Relaxed structures from a DFT study of interstitial Ni at the C core of the basal 90° Shockley partial in SiC (P63mc)

They can include metastable forms and reference structures, such as a clean host or a free molecule. Learned potentials proposed many of the starting structures, and made any amorphous part.

The defect in the dipole's cell (C448NiSi448, charge +1, net moment 1 μB), relaxed in r2SCAN:
897
Lattice="19.5527 -20.1928 -1.5565 17.7566 20.1928 1.5522 0 0 12.3107" pbc="T T T"
Si 8.91 -2.506 -0.103
C 17.578 -17.963 -0.015
Si 19.367 -17.338 -0.011
C 19.454 -15.446 -0.011
Si 15.938 -14.793 -0.011
Si 21.241 -14.819 -0.013
C 15.97 -12.902 -0.01
C 21.283 -12.918 -0.013
Si 14.205 -12.274 -0.01
Si 19.511 -12.284 -0.012
Si 24.852 -12.304 -0.02
C 14.204 -10.399 -0.01
C 19.52 -10.393 -0.01
C 24.866 -10.395 -0.014
Si 12.429 -9.79 -0.01
Si 17.742 -9.763 -0.009
Si 23.083 -9.752 -0.011
Si 28.433 -9.755 -0.015
C 12.41 -7.913 -0.014
C 17.72 -7.871 -0.008
C 23.076 -7.842 -0.008
C 28.442 -7.828 -0.008
Si 8.883 -7.361 -0.027
Si 14.172 -7.282 -0.008
Si 19.49 -7.239 -0.008
Si 24.858 -7.195 -0.008
Si 30.234 -7.202 -0.016
C 8.885 -5.505 -0.049
C 14.129 -5.403 -0.005
C 19.436 -5.349 -0.006
C 24.829 -5.284 -0.002
C 30.26 -5.286 -0.02
Si 10.64 -4.881 -0.012
Si 5.409 -4.821 -0.013
Si 15.875 -4.747 -0.004
Si 21.202 -4.704 -0.008
Si 32.08 -4.687 -0.01
Si 26.618 -4.615 0.032
C 10.636 -3.021 -0.005
C 5.5 -2.922 -0.008
C 15.772 -2.854 0.002
C 21.086 -2.809 -0.01
C 32.163 -2.781 -0.016
Si 13.99 -2.252 0.005
Si 3.789 -2.247 0.013
Si 19.268 -2.196 -0.005
Si 24.642 -2.114 0.013
Si 30.374 -2.105 -0.028
Ni 8.175 -0.446 -0.016
C 13.778 -0.363 0.023
C 19.058 -0.311 -0.002
C 36.011 -0.302 -0.006
C 26.564 -2.682 0.092
C 4.047 -0.347 0.062
Si 11.987 0.238 0.064
Si 5.868 0.281 0.055
Si 27.17 0.538 0.372
C 8.065 -3.095 1.45
Si 25.08 0.535 1.405
C 20.23 -17.978 1.53
Si 22.034 -17.357 1.534
C 22.119 -15.463 1.527
C 16.806 -15.43 1.527
Si 18.582 -14.805 1.527
Si 23.916 -14.843 1.521
C 13.326 -12.881 1.53
C 18.623 -12.91 1.527
C 23.953 -12.935 1.521
Si 16.856 -12.279 1.528
Si 22.177 -12.29 1.525
C 11.549 -10.41 1.53
C 16.859 -10.396 1.528
C 22.19 -10.391 1.527
C 27.54 -10.404 1.523
Si 9.773 -9.812 1.529
Si 15.084 -9.775 1.53
Si 20.408 -9.759 1.529
Si 25.76 -9.749 1.525
C 9.764 -7.945 1.519
C 15.062 -7.891 1.529
C 20.391 -7.859 1.531
C 25.762 -7.829 1.53
Si 11.528 -7.326 1.53
Si 16.825 -7.255 1.531
Si 22.167 -7.223 1.53
Si 27.549 -7.184 1.535
C 6.248 -5.472 1.526
C 11.505 -5.458 1.533
C 16.772 -5.369 1.533
C 22.119 -5.328 1.532
C 27.557 -5.265 1.548
Si 8.023 -4.929 1.497
Si 13.242 -4.786 1.534
Si 18.528 -4.724 1.533
Si 23.892 -4.673 1.534
Si 29.384 -4.653 1.533
C 2.889 -2.87 1.543
C 13.162 -2.892 1.543
C 18.412 -2.831 1.534
C 23.776 -2.78 1.536
C 29.454 -2.757 1.534
Si 6.384 -2.384 1.549
Si 11.391 -2.313 1.542
Si 16.612 -2.215 1.541
Si 21.94 -2.173 1.533
Si 33.115 -2.171 1.527
C 1.346 -0.315 1.548
C 21.694 -0.291 1.531
C 33.36 -0.279 1.501
Si 9.428 0.253 1.52
Si 19.897 0.33 1.54
Si 35.158 0.339 1.523
Si 29.926 0.396 1.525
C 8.969 2.121 1.471
C 3.352 2.197 1.547
C 14.382 2.18 1.548
C 19.726 2.222 1.542
Si 5.174 2.808 1.544
Si 10.767 2.778 1.523
Si 16.157 2.825 1.545
Si 21.471 2.866 1.54
Si 31.857 2.896 1.544
C 5.249 4.702 1.534
C 10.691 4.67 1.532
C 16.068 4.714 1.543
C 21.396 4.75 1.546
C 31.921 4.782 1.544
Si 7.057 5.314 1.511
Si 12.475 5.325 1.539
Si 17.84 5.357 1.543
Si 28.426 5.458 1.55
C 7.078 7.232 1.527
C 12.445 7.232 1.541
C 17.798 7.252 1.544
C 23.118 7.282 1.55
C 28.426 7.323 1.545
Si 10.656 7.86 1.538
Si 16.014 7.873 1.544
Si 21.341 7.885 1.546
C 10.658 9.776 1.542
C 16.006 9.767 1.545
C 21.327 9.763 1.545
C 26.643 9.776 1.543
Si 14.229 10.406 1.545
Si 19.557 10.395 1.545
Si 24.866 10.378 1.544
C 24.864 12.248 1.54
C 14.251 12.311 1.548
C 19.57 12.287 1.547
Si 16.039 12.931 1.548
Si 21.345 12.895 1.546
C 21.389 14.781 1.547
Si 27.661 -2.091 1.608
C 11.161 -0.419 1.591
C 16.392 -0.329 1.556
Si 3.147 0.307 1.567
Si 14.575 0.288 1.578
C 30.083 2.29 1.559
C 24.911 2.387 1.553
Si 26.663 2.991 1.603
C 26.665 4.847 1.575
Si 23.147 5.403 1.553
Si 26.651 7.913 1.551
C 16.095 14.826 1.55
Si 17.889 15.45 1.551
C 18.004 17.347 1.556
Si 16.254 17.996 1.553
C 28.156 -0.238 1.738
C 6.821 -0.546 1.758
C 8.319 -0.57 2.679
C 8.883 -5.502 3.049
Si 8.816 -2.397 2.975
Si 24.683 -2.118 3.045
C 24.411 -0.236 3.002
C 30.82 -0.247 3.015
Si 22.556 0.361 3.049
Si 7.932 2.746 3.005
C 7.952 4.656 3.036
C 17.574 -17.962 3.065
Si 19.363 -17.338 3.067
C 19.452 -15.446 3.066
Si 15.949 -14.78 3.067
Si 21.238 -14.818 3.065
C 15.977 -12.895 3.068
C 21.281 -12.917 3.064
Si 14.208 -12.276 3.07
Si 19.509 -12.285 3.066
Si 24.853 -12.303 3.058
C 14.206 -10.402 3.069
C 19.52 -10.393 3.068
C 24.866 -10.394 3.064
Si 12.432 -9.795 3.068
Si 17.741 -9.765 3.068
Si 23.083 -9.752 3.066
Si 28.433 -9.754 3.065
C 12.417 -7.924 3.064
C 17.719 -7.872 3.07
C 23.076 -7.842 3.069
C 28.442 -7.827 3.075
Si 8.884 -7.359 3.061
Si 14.173 -7.284 3.067
Si 19.489 -7.24 3.07
Si 24.858 -7.196 3.069
Si 30.234 -7.202 3.076
C 14.132 -5.404 3.067
C 19.434 -5.35 3.072
C 24.832 -5.287 3.07
C 30.262 -5.286 3.085
Si 5.404 -4.827 3.075
Si 10.62 -4.846 3.063
Si 15.875 -4.746 3.072
Si 21.2 -4.706 3.071
Si 32.087 -4.694 3.075
Si 26.622 -4.618 3.076
C 10.581 -2.95 3.073
C 5.492 -2.942 3.084
C 15.77 -2.851 3.078
C 21.08 -2.814 3.071
C 32.182 -2.8 3.079
C 26.572 -2.686 3.079
Si 3.782 -2.248 3.082
Si 13.983 -2.249 3.088
Si 19.265 -2.198 3.074
Si 30.412 -2.109 3.071
C 13.707 -0.365 3.138
C 3.987 -0.348 3.097
C 19.047 -0.314 3.072
C 35.999 -0.3 3.073
Si 0.498 0.324 3.09
Si 5.78 0.252 3.133
Si 17.251 0.313 3.084
Si 32.562 0.363 3.052
C 6.069 2.138 3.062
C 11.666 2.122 3.091
C 17.072 2.206 3.08
C 22.355 2.247 3.082
C 32.71 2.257 3.077
C 27.527 2.378 3.15
Si 13.461 2.789 3.091
Si 18.828 2.845 3.078
Si 24.072 2.93 3.102
Si 34.483 2.873 3.076
Si 29.277 3 3.094
C 13.378 4.685 3.081
C 18.741 4.731 3.081
C 24.031 4.801 3.102
C 29.3 4.852 3.084
Si 9.76 5.289 3.069
Si 15.161 5.339 3.083
Si 20.502 5.374 3.084
Si 25.783 5.444 3.109
Si 31.07 5.437 3.083
C 9.758 7.213 3.076
C 15.122 7.241 3.083
C 20.463 7.262 3.085
C 25.769 7.311 3.094
Si 7.978 7.87 3.07
Si 13.335 7.865 3.083
Si 18.683 7.879 3.083
Si 23.993 7.901 3.088
Si 29.31 7.918 3.085
C 13.332 9.77 3.084
C 18.671 9.766 3.084
C 23.982 9.768 3.083
Si 11.553 10.424 3.082
Si 16.898 10.401 3.084
Si 22.208 10.385 3.084
C 11.568 12.346 3.086
C 16.918 12.299 3.086
C 22.212 12.265 3.084
Si 18.698 12.918 3.086
Si 23.984 12.853 3.081
Si 13.366 12.954 3.085
C 18.752 14.809 3.089
C 13.411 14.854 3.086
Si 20.536 15.425 3.088
Si 15.22 15.469 3.088
C 15.327 17.368 3.089
Si 18.908 17.979 3.095
Si 11.847 0.223 3.195
Si 27.876 0.565 3.444
Si 8.306 0.215 4.396
C 8.049 -3.025 4.54
Si 29.97 0.542 4.473
C 8.784 2.083 4.524
C 20.229 -17.977 4.605
Si 22.031 -17.355 4.607
C 22.117 -15.461 4.602
C 16.804 -15.433 4.606
Si 18.582 -14.807 4.606
Si 23.914 -14.841 4.595
C 13.323 -12.889 4.609
C 18.623 -12.911 4.606
C 23.952 -12.933 4.596
Si 16.856 -12.279 4.608
Si 22.176 -12.29 4.602
C 11.551 -10.411 4.607
C 16.859 -10.395 4.608
C 22.19 -10.391 4.605
C 27.539 -10.403 4.6
Si 9.774 -9.816 4.606
Si 15.084 -9.774 4.608
Si 20.408 -9.758 4.606
Si 25.76 -9.747 4.603
C 9.768 -7.954 4.597
C 15.062 -7.889 4.607
C 20.392 -7.857 4.608
C 25.76 -7.826 4.608
Si 11.53 -7.329 4.598
Si 16.824 -7.255 4.609
Si 22.169 -7.22 4.608
Si 27.544 -7.174 4.614
C 6.253 -5.471 4.606
C 11.51 -5.463 4.593
C 16.771 -5.369 4.611
C 22.125 -5.323 4.609
C 27.534 -5.241 4.626
Si 8.017 -4.886 4.581
Si 13.25 -4.8 4.609
Si 18.527 -4.725 4.611
Si 23.904 -4.666 4.607
Si 29.338 -4.601 4.61
C 2.885 -2.865 4.62
C 13.185 -2.917 4.617
C 18.412 -2.832 4.613
C 23.81 -2.764 4.599
C 29.337 -2.628 4.606
Si 11.42 -2.37 4.637
Si 6.367 -2.307 4.623
Si 16.615 -2.216 4.617
Si 21.952 -2.171 4.603
Si 33.126 -2.172 4.609
C 1.357 -0.316 4.633
C 16.41 -0.33 4.622
C 21.695 -0.292 4.579
C 33.36 -0.28 4.607
Si 14.606 0.29 4.639
Si 19.897 0.329 4.6
Si 35.157 0.34 4.616
Si 25.12 0.388 4.601
C 3.364 2.191 4.63
C 14.402 2.182 4.622
C 19.722 2.221 4.616
C 24.958 2.286 4.634
C 30.141 2.392 4.622
Si 10.684 2.69 4.606
Si 5.193 2.791 4.626
Si 16.168 2.828 4.62
Si 21.464 2.866 4.617
Si 31.891 2.938 4.618
C 10.654 4.622 4.612
C 5.254 4.693 4.613
C 16.074 4.716 4.62
C 21.394 4.751 4.622
C 31.941 4.81 4.62
Si 7.058 5.31 4.593
Si 12.455 5.301 4.617
Si 17.843 5.359 4.621
Si 23.141 5.415 4.629
Si 28.426 5.447 4.633
C 7.078 7.231 4.606
C 12.435 7.219 4.619
C 17.8 7.253 4.622
C 23.114 7.29 4.627
C 28.426 7.316 4.626
Si 10.654 7.862 4.615
Si 16.015 7.873 4.621
Si 21.339 7.888 4.624
Si 26.651 7.911 4.63
C 10.658 9.777 4.619
C 16.007 9.768 4.622
C 21.325 9.765 4.623
C 26.644 9.772 4.621
Si 14.23 10.408 4.622
Si 19.555 10.396 4.623
Si 24.867 10.377 4.622
C 24.865 12.248 4.619
C 14.25 12.314 4.624
C 19.569 12.286 4.625
Si 16.039 12.932 4.625
Si 21.343 12.893 4.624
C 16.094 14.827 4.626
C 21.385 14.777 4.626
Si 17.888 15.451 4.628
C 18.002 17.35 4.631
Si 16.25 17.996 4.629
Si 27.38 -2.062 4.675
C 6.556 -0.403 4.699
Si 3.172 0.3 4.657
Si 26.669 2.973 4.677
C 26.663 4.834 4.651
C 11.028 -0.537 4.832
C 26.894 -0.231 4.8
C 9.495 -0.558 5.538
Si 8.974 -2.394 6.001
C 17.578 -17.963 6.141
Si 19.367 -17.339 6.145
C 19.454 -15.447 6.144
Si 15.938 -14.793 6.145
Si 21.24 -14.819 6.142
C 15.97 -12.903 6.145
C 21.283 -12.918 6.142
Si 14.206 -12.274 6.146
Si 19.511 -12.285 6.144
Si 24.85 -12.3 6.135
C 14.205 -10.4 6.146
C 19.52 -10.393 6.145
C 24.864 -10.392 6.142
Si 12.43 -9.792 6.146
Si 17.742 -9.763 6.146
Si 23.082 -9.75 6.144
Si 28.433 -9.754 6.141
C 12.413 -7.917 6.144
C 17.72 -7.871 6.147
C 23.075 -7.841 6.147
C 28.442 -7.827 6.148
Si 8.883 -7.362 6.131
Si 14.172 -7.283 6.148
Si 19.49 -7.239 6.147
Si 24.857 -7.194 6.148
Si 30.234 -7.202 6.139
C 8.89 -5.511 6.11
C 19.436 -5.349 6.149
C 30.26 -5.286 6.135
Si 10.645 -4.893 6.145
Si 5.399 -4.823 6.139
Si 21.202 -4.704 6.147
Si 32.08 -4.687 6.145
C 5.474 -2.938 6.138
C 21.087 -2.809 6.144
C 32.163 -2.781 6.14
Si 19.27 -2.197 6.149
Si 30.374 -2.105 6.127
C 24.234 -0.26 6.104
C 36.01 -0.302 6.148
C 30.642 -0.214 6.08
Si 22.491 0.351 6.13
Si 32.495 0.373 6.125
C 11.693 2.122 6.14
Si 7.944 2.74 6.098
C 7.953 4.657 6.129
Si 9.759 5.293 6.146
Si 7.977 7.874 6.147
C 14.131 -5.405 6.151
C 24.829 -5.283 6.153
Si 15.877 -4.748 6.151
Si 26.619 -4.615 6.187
C 10.653 -3.06 6.156
C 15.777 -2.856 6.157
C 26.564 -2.682 6.248
Si 13.995 -2.254 6.161
Si 3.776 -2.241 6.165
Si 24.642 -2.114 6.168
C 13.792 -0.364 6.18
C 4.025 -0.345 6.22
C 19.062 -0.311 6.15
Si 12 0.229 6.22
Si 0.495 0.325 6.163
Si 17.254 0.313 6.162
C 6.088 2.146 6.18
C 17.072 2.206 6.161
C 22.346 2.247 6.152
C 32.698 2.258 6.156
C 27.515 2.355 6.228
Si 13.473 2.799 6.151
Si 18.83 2.843 6.158
Si 24.066 2.934 6.156
Si 29.268 2.948 6.177
Si 34.479 2.87 6.158
C 13.384 4.691 6.155
C 18.742 4.73 6.16
C 24.028 4.803 6.161
C 29.294 4.821 6.17
Si 15.164 5.343 6.157
Si 20.503 5.373 6.162
Si 25.783 5.441 6.183
Si 31.063 5.425 6.161
C 9.758 7.217 6.153
C 15.124 7.243 6.159
C 20.463 7.262 6.163
C 25.769 7.309 6.17
Si 13.336 7.865 6.156
Si 18.684 7.879 6.162
Si 23.993 7.9 6.166
Si 29.311 7.918 6.162
C 13.334 9.769 6.159
C 18.671 9.766 6.162
C 23.982 9.767 6.162
Si 11.556 10.42 6.159
Si 16.898 10.401 6.162
Si 22.209 10.386 6.162
C 11.574 12.335 6.164
C 16.917 12.299 6.163
C 22.214 12.266 6.162
Si 18.697 12.918 6.164
Si 23.988 12.856 6.159
Si 13.368 12.952 6.165
C 18.75 14.809 6.166
C 13.417 14.85 6.168
Si 20.533 15.428 6.166
Si 15.223 15.468 6.167
C 15.334 17.366 6.169
Si 18.907 17.981 6.173
Si 5.876 0.249 6.265
Si 27.17 0.538 6.527
Si 9.423 0.22 7.318
C 8.063 -3.029 7.541
Si 8.025 -4.882 7.626
Si 25.079 0.535 7.56
C 8.977 2.115 7.564
C 20.229 -17.978 7.687
Si 22.032 -17.356 7.687
C 22.118 -15.462 7.683
C 16.806 -15.43 7.683
Si 18.583 -14.805 7.682
Si 23.916 -14.841 7.674
C 13.326 -12.881 7.685
C 18.623 -12.91 7.682
C 23.953 -12.933 7.676
Si 16.856 -12.279 7.683
Si 22.176 -12.29 7.681
C 11.55 -10.411 7.686
C 16.86 -10.396 7.684
C 22.19 -10.391 7.683
C 27.539 -10.404 7.679
Si 9.773 -9.813 7.684
Si 15.085 -9.776 7.685
Si 20.407 -9.759 7.684
Si 25.76 -9.749 7.681
C 9.766 -7.947 7.675
C 15.063 -7.892 7.685
C 20.391 -7.859 7.686
C 25.762 -7.828 7.686
Si 11.53 -7.328 7.688
Si 16.825 -7.256 7.687
Si 22.167 -7.222 7.686
Si 27.549 -7.184 7.691
C 6.253 -5.46 7.676
C 11.509 -5.464 7.693
C 16.774 -5.37 7.689
C 22.119 -5.328 7.688
C 27.557 -5.265 7.703
Si 13.244 -4.788 7.689
Si 18.529 -4.725 7.688
Si 23.892 -4.673 7.69
Si 29.384 -4.653 7.689
C 2.881 -2.872 7.698
C 13.17 -2.895 7.699
C 18.416 -2.832 7.69
C 23.776 -2.78 7.692
C 29.455 -2.757 7.689
Si 6.354 -2.372 7.67
Si 11.401 -2.313 7.685
Si 16.618 -2.216 7.696
Si 21.94 -2.173 7.689
Si 33.116 -2.171 7.683
C 11.16 -0.419 7.745
C 1.335 -0.316 7.706
C 16.408 -0.329 7.707
C 21.694 -0.292 7.686
C 33.36 -0.279 7.656
Si 3.133 0.306 7.718
Si 14.6 0.29 7.725
Si 19.897 0.329 7.695
Si 35.159 0.338 7.678
Si 29.926 0.396 7.68
C 3.348 2.197 7.704
C 14.391 2.182 7.701
C 19.726 2.221 7.697
C 30.083 2.29 7.715
C 24.911 2.387 7.708
Si 5.172 2.807 7.691
Si 10.763 2.772 7.666
Si 16.162 2.827 7.699
Si 21.471 2.865 7.696
Si 31.857 2.895 7.7
C 5.246 4.705 7.689
C 10.692 4.67 7.685
C 16.071 4.716 7.697
C 21.396 4.75 7.702
C 26.665 4.847 7.731
C 31.921 4.781 7.699
Si 7.049 5.329 7.66
Si 12.475 5.325 7.694
Si 17.842 5.358 7.698
Si 23.147 5.403 7.708
Si 28.426 5.458 7.705
C 7.075 7.242 7.682
C 12.445 7.233 7.696
C 17.799 7.253 7.7
C 23.118 7.282 7.705
C 28.426 7.322 7.701
Si 10.656 7.863 7.693
Si 16.015 7.873 7.699
Si 21.341 7.886 7.702
Si 26.65 7.912 7.707
C 10.658 9.778 7.697
C 16.006 9.767 7.7
C 21.327 9.764 7.701
C 26.643 9.773 7.7
Si 14.229 10.406 7.7
Si 19.556 10.395 7.701
Si 24.867 10.378 7.7
C 24.865 12.246 7.696
C 14.25 12.311 7.703
C 19.569 12.286 7.702
Si 16.038 12.931 7.703
Si 21.343 12.894 7.701
C 16.094 14.826 7.706
C 21.383 14.777 7.701
Si 17.888 15.45 7.706
C 18.002 17.348 7.71
Si 16.253 17.996 7.707
Si 27.661 -2.091 7.764
Si 26.663 2.991 7.759
C 6.691 -0.525 7.851
C 28.156 -0.238 7.894
C 8.187 -0.508 8.476
Si 8.802 -2.334 9.079
Si 7.937 2.769 9.108
C 17.574 -17.962 9.221
Si 19.363 -17.337 9.224
C 19.452 -15.445 9.222
Si 15.949 -14.78 9.223
Si 21.238 -14.817 9.22
C 15.977 -12.895 9.223
C 21.282 -12.917 9.22
Si 14.208 -12.276 9.225
Si 19.509 -12.284 9.222
Si 24.854 -12.305 9.214
C 14.206 -10.402 9.225
C 19.52 -10.393 9.223
C 24.867 -10.396 9.22
Si 12.432 -9.795 9.224
Si 17.741 -9.765 9.224
Si 23.084 -9.752 9.222
Si 28.433 -9.754 9.221
C 12.417 -7.923 9.222
C 17.72 -7.872 9.226
C 23.076 -7.842 9.224
C 28.442 -7.827 9.23
Si 8.882 -7.349 9.206
Si 14.174 -7.284 9.223
Si 19.489 -7.24 9.225
Si 24.858 -7.196 9.225
Si 30.234 -7.202 9.232
C 8.878 -5.487 9.183
C 14.134 -5.405 9.223
C 19.435 -5.35 9.228
C 24.832 -5.287 9.226
C 30.262 -5.286 9.24
Si 5.402 -4.827 9.222
Si 10.614 -4.831 9.208
Si 15.878 -4.746 9.228
Si 21.2 -4.706 9.227
Si 32.087 -4.694 9.231
Si 26.622 -4.618 9.232
C 5.487 -2.946 9.225
C 10.567 -2.931 9.212
C 15.776 -2.853 9.233
C 21.081 -2.814 9.227
C 32.183 -2.8 9.235
C 26.572 -2.686 9.235
Si 3.775 -2.252 9.234
Si 13.993 -2.248 9.237
Si 19.266 -2.198 9.23
Si 24.683 -2.118 9.201
Si 30.412 -2.109 9.226
C 19.049 -0.314 9.228
C 35.998 -0.3 9.231
C 24.411 -0.236 9.157
C 30.82 -0.247 9.171
Si 0.495 0.324 9.247
Si 17.254 0.313 9.24
Si 22.556 0.361 9.205
Si 32.562 0.363 9.208
C 6.07 2.135 9.212
C 11.678 2.125 9.232
C 17.072 2.206 9.237
C 22.355 2.247 9.237
C 32.71 2.257 9.232
Si 13.467 2.794 9.24
Si 18.828 2.845 9.234
Si 34.483 2.873 9.232
Si 29.277 3 9.249
C 7.952 4.669 9.176
C 13.382 4.689 9.234
C 18.742 4.732 9.237
C 29.3 4.852 9.24
Si 9.764 5.295 9.217
Si 15.163 5.341 9.237
Si 20.502 5.374 9.239
Si 31.07 5.437 9.238
C 9.759 7.217 9.23
C 15.124 7.243 9.238
C 20.463 7.262 9.24
C 25.769 7.31 9.25
Si 7.978 7.872 9.226
Si 13.336 7.867 9.237
Si 18.684 7.879 9.239
Si 23.993 7.901 9.244
Si 29.311 7.918 9.241
C 13.332 9.771 9.239
C 18.671 9.766 9.239
C 23.982 9.768 9.239
Si 11.554 10.424 9.237
Si 16.898 10.401 9.239
Si 22.209 10.387 9.239
C 11.568 12.347 9.241
C 16.917 12.299 9.241
C 22.214 12.268 9.239
Si 18.696 12.917 9.241
Si 23.988 12.862 9.234
Si 13.366 12.954 9.24
C 18.75 14.808 9.244
C 13.411 14.854 9.242
Si 20.532 15.424 9.242
Si 15.22 15.469 9.244
C 15.328 17.368 9.245
C 3.964 -0.35 9.261
C 13.743 -0.361 9.274
Si 5.746 0.242 9.261
Si 11.907 0.228 9.292
C 27.527 2.378 9.305
Si 24.072 2.929 9.258
C 24.031 4.801 9.258
Si 25.783 5.444 9.265
Si 18.903 17.979 9.251
Si 27.876 0.565 9.599
Si 8.348 0.302 10.159
Si 29.97 0.542 10.629
C 8.799 2.126 10.636
C 9.765 -7.945 10.746
C 11.503 -5.447 10.746
Si 8.014 -4.891 10.714
C 8.047 -3.025 10.662
C 21.695 -0.292 10.736
Si 10.698 2.703 10.741
Si 7.063 5.303 10.747
C 20.23 -17.976 10.761
Si 22.032 -17.353 10.763
C 22.119 -15.461 10.757
C 16.804 -15.432 10.762
Si 18.582 -14.806 10.762
Si 23.916 -14.843 10.751
C 13.323 -12.888 10.764
C 18.622 -12.91 10.761
C 23.953 -12.935 10.752
Si 16.856 -12.279 10.763
Si 22.177 -12.29 10.758
C 11.55 -10.409 10.763
C 16.859 -10.395 10.764
C 22.191 -10.391 10.76
C 27.539 -10.406 10.756
Si 9.773 -9.811 10.759
Si 15.084 -9.773 10.763
Si 20.408 -9.758 10.762
Si 25.76 -9.749 10.759
C 15.062 -7.888 10.764
C 20.393 -7.858 10.764
C 25.761 -7.827 10.764
Si 11.527 -7.321 10.751
Si 16.825 -7.255 10.764
Si 22.17 -7.22 10.764
Si 27.544 -7.174 10.769
C 6.251 -5.468 10.757
C 16.772 -5.369 10.767
C 22.125 -5.323 10.765
C 27.534 -5.241 10.782
Si 13.252 -4.8 10.761
Si 18.527 -4.725 10.767
Si 23.904 -4.666 10.763
Si 29.338 -4.602 10.765
C 2.892 -2.866 10.78
C 13.186 -2.918 10.768
C 18.412 -2.832 10.769
C 23.81 -2.764 10.755
C 29.337 -2.628 10.761
Si 11.426 -2.376 10.769
Si 6.365 -2.32 10.753
Si 16.616 -2.216 10.773
Si 21.951 -2.171 10.759
Si 33.126 -2.172 10.765
Si 27.38 -2.062 10.83
C 6.607 -0.411 10.798
C 1.356 -0.316 10.795
C 16.41 -0.329 10.78
C 33.36 -0.28 10.763
Si 3.164 0.303 10.809
Si 14.607 0.291 10.792
Si 19.895 0.329 10.757
Si 35.156 0.34 10.773
Si 25.12 0.388 10.756
C 3.365 2.192 10.785
C 14.4 2.184 10.777
C 19.721 2.221 10.772
C 24.958 2.285 10.789
C 30.141 2.392 10.778
Si 5.193 2.797 10.769
Si 16.167 2.828 10.776
Si 21.464 2.866 10.773
Si 31.891 2.938 10.774
Si 26.669 2.973 10.832
C 10.66 4.629 10.762
C 5.256 4.694 10.767
C 16.074 4.717 10.775
C 21.394 4.751 10.778
C 26.663 4.834 10.807
C 31.941 4.81 10.775
Si 12.459 5.306 10.77
Si 17.843 5.359 10.776
Si 23.141 5.416 10.784
Si 28.426 5.447 10.789
C 7.081 7.226 10.762
C 12.437 7.222 10.773
C 17.8 7.253 10.777
C 23.114 7.29 10.782
C 28.426 7.316 10.781
Si 10.654 7.862 10.77
Si 16.015 7.874 10.776
Si 21.339 7.889 10.779
Si 26.651 7.912 10.785
C 10.658 9.777 10.775
C 16.007 9.768 10.778
C 21.326 9.766 10.778
C 26.643 9.773 10.776
Si 14.23 10.408 10.777
Si 19.555 10.396 10.778
Si 24.867 10.38 10.776
C 14.25 12.314 10.779
C 19.568 12.286 10.78
C 24.865 12.252 10.772
Si 16.039 12.932 10.78
Si 21.342 12.893 10.778
C 16.094 14.827 10.782
C 21.384 14.776 10.78
Si 17.888 15.451 10.784
C 18.002 17.35 10.79
Si 16.25 17.996 10.786
C 11.113 -0.514 10.896
C 26.894 -0.231 10.955
C 9.655 -0.51 11.092
C 30.642 -0.214 12.235
C 24.234 -0.26 12.26
Si 0.495 0.326 12.322
Si 17.247 0.313 12.321
Si 22.491 0.352 12.285
Si 32.495 0.373 12.28
C 11.681 2.125 12.294
C 6.09 2.15 12.33
C 17.07 2.205 12.318
C 22.346 2.247 12.308
C 32.698 2.258 12.311
Si 7.955 2.715 12.252
Si 13.469 2.8 12.306
Si 18.828 2.842 12.314
Si 24.066 2.934 12.311
Si 29.268 2.948 12.332
Si 34.479 2.87 12.313
C 7.962 4.638 12.285
C 13.383 4.691 12.31
C 18.741 4.73 12.316
C 24.028 4.803 12.316
C 29.293 4.821 12.326
Si 9.763 5.289 12.299
Si 15.163 5.342 12.312
Si 20.502 5.373 12.317
Si 25.783 5.442 12.338
Si 31.063 5.426 12.316
C 9.759 7.214 12.307
C 15.124 7.243 12.314
C 20.463 7.262 12.318
C 25.769 7.309 12.326
Si 7.979 7.87 12.303
Si 13.336 7.865 12.312
Si 18.683 7.879 12.317
Si 23.993 7.901 12.321
Si 29.31 7.919 12.318
C 13.334 9.769 12.314
C 18.671 9.766 12.317
C 23.982 9.768 12.316
Si 11.556 10.419 12.315
Si 16.898 10.401 12.317
Si 22.209 10.386 12.317
C 11.574 12.335 12.319
C 16.917 12.299 12.319
C 22.214 12.267 12.317
Si 18.697 12.918 12.319
Si 23.987 12.856 12.313
Si 13.368 12.951 12.32
C 18.752 14.81 12.322
C 13.417 14.85 12.324
Si 20.536 15.427 12.321
Si 15.223 15.468 12.323
C 15.334 17.366 12.326
Si 18.909 17.979 12.331
C 27.515 2.355 12.384
